Relaxed crystal structures

Li3YPdBi2 (R3m), relaxed in r2SCAN+rVV10:
{"group": "R3m", "cell": {"a": 4.657, "c": 23.464}, "sites": [["Y", "3a", 0, 0, 0], ["Li", "3a", 0, 0, 0.1313], ["Bi", "3a", 0, 0, 0.2523], ["Pd", "3a", 0, 0, 0.3878], ["Li", "3a", 0, 0, 0.517], ["Bi", "3a", 0, 0, 0.7531], ["Li", "3a", 0, 0, 0.8712]]}

Na3YBi2 (Pmn21), relaxed in r2SCAN+rVV10:
{"group": "Pmn2_1", "cell": {"a": 4.648, "b": 7.968, "c": 9.462}, "sites": [["Y", "2a", 0, 0.803, 0.692], ["Na", "2a", 0, 0.8542, 0.0887], ["Na", "2a", 0, 0.4103, 0.4627], ["Na", "2a", 0, 0.2912, 0.8409], ["Bi", "2a", 0, 0.0079, 0.396], ["Bi", "2a", 0, 0.4581, 0.1447]]}

Na6YBi3 (Immm), relaxed in r2SCAN+rVV10:
{"group": "Immm", "cell": {"a": 5.236, "b": 6.497, "c": 16.61}, "sites": [["Na", "4i", 0, 0, 0.4053], ["Na", "8l", 0, 0.256, 0.1878], ["Y", "2a", 0, 0, 0], ["Bi", "2d", 0.5, 0, 0.5], ["Bi", "4j", 0.5, 0, 0.1379]]}

K6YBi3 (Imm2), relaxed in r2SCAN+rVV10:
{"group": "Imm2", "cell": {"a": 5.209, "b": 16.525, "c": 9.371}, "sites": [["Y", "2a", 0, 0, 0.12], ["Bi", "2a", 0, 0, 0.44], ["Bi", "4d", 0, 0.3703, 0.5301], ["K", "4d", 0, 0.3724, -0.0735], ["K", "4d", 0, 0.2149, 0.2393], ["K", "4d", 0, 0.1151, 0.7609]]}

K3YBi2 (P63mc), relaxed in r2SCAN+rVV10:
{"group": "P6_3mc", "cell": {"a": 5.593, "c": 18.186}, "sites": [["Bi", "2a", 0, 0, 0], ["Y", "2b", "1/3", "2/3", 0.0418], ["Bi", "2b", "1/3", "2/3", 0.2031], ["K", "2b", "1/3", "2/3", 0.6428], ["K", "2a", 0, 0, 0.2688], ["K", "2b", "1/3", "2/3", 0.3955]]}

YMg3Bi3 (R3m), relaxed in r2SCAN:
{"group": "R3m", "cell": {"a": 4.687, "c": 34.576}, "sites": [["Bi", "3a", 0, 0, 0], ["Y", "3a", 0, 0, 0.7168], ["Bi", "3a", 0, 0, 0.4364], ["Mg", "3a", 0, 0, 0.1364], ["Mg", "3a", 0, 0, 0.5308], ["Bi", "3a", 0, 0, 0.2175], ["Mg", "3a", 0, 0, 0.2985]]}

Li3YBi2 (Pmn21), relaxed in r2SCAN+rVV10:
{"group": "Pmn2_1", "cell": {"a": 4.505, "b": 7.448, "c": 8.415}, "sites": [["Y", "2a", 0, 0.7725, 0.7], ["Li", "2a", 0, 0.8778, 0.0839], ["Li", "2a", 0, 0.3997, 0.4487], ["Li", "2a", 0, 0.2774, 0.8284], ["Bi", "2a", 0, 0.0097, 0.3962], ["Bi", "2a", 0, 0.5014, 0.1133]]}

Hf3Pd4Bi4 (I-42m), relaxed in r2SCAN:
{"group": "I-42m", "cell": {"a": 6.469, "c": 12.634}, "sites": [["Hf", "2b", 0, 0, 0.5], ["Hf", "4d", 0, 0.5, 0.25], ["Pd", "8i", 0.2673, 0.2673, 0.1304], ["Bi", "4c", 0, 0.5, 0], ["Bi", "4e", 0, 0, 0.2311]]}

Hf3Pd4Bi4 (Amm2), relaxed in r2SCAN:
{"group": "Amm2", "cell": {"a": 4.577, "b": 9.147, "c": 12.648}, "sites": [["Hf", "2a", 0, 0, 0.5], ["Hf", "4e", 0.5, 0.2469, 0.2491], ["Bi", "4e", 0.5, 0.2402, -0.0009], ["Bi", "2a", 0, 0, 0.237], ["Bi", "2a", 0, 0, 0.7594], ["Pd", "2b", 0.5, 0, 0.1329], ["Pd", "2b", 0.5, 0, 0.6244], ["Pd", "4d", 0, 0.266, 0.8696]]}

Zr3Pd4Bi4 (Amm2), relaxed in r2SCAN+rVV10:
{"group": "Amm2", "cell": {"a": 4.567, "b": 9.128, "c": 12.665}, "sites": [["Zr", "2a", 0, 0, 0.5], ["Zr", "4e", 0.5, 0.2473, 0.2492], ["Bi", "4e", 0.5, 0.2392, -0.0007], ["Bi", "2a", 0, 0, 0.2379], ["Bi", "2a", 0, 0, 0.7594], ["Pd", "2b", 0.5, 0, 0.1319], ["Pd", "2b", 0.5, 0, 0.6242], ["Pd", "4d", 0, 0.2642, 0.8707]]}
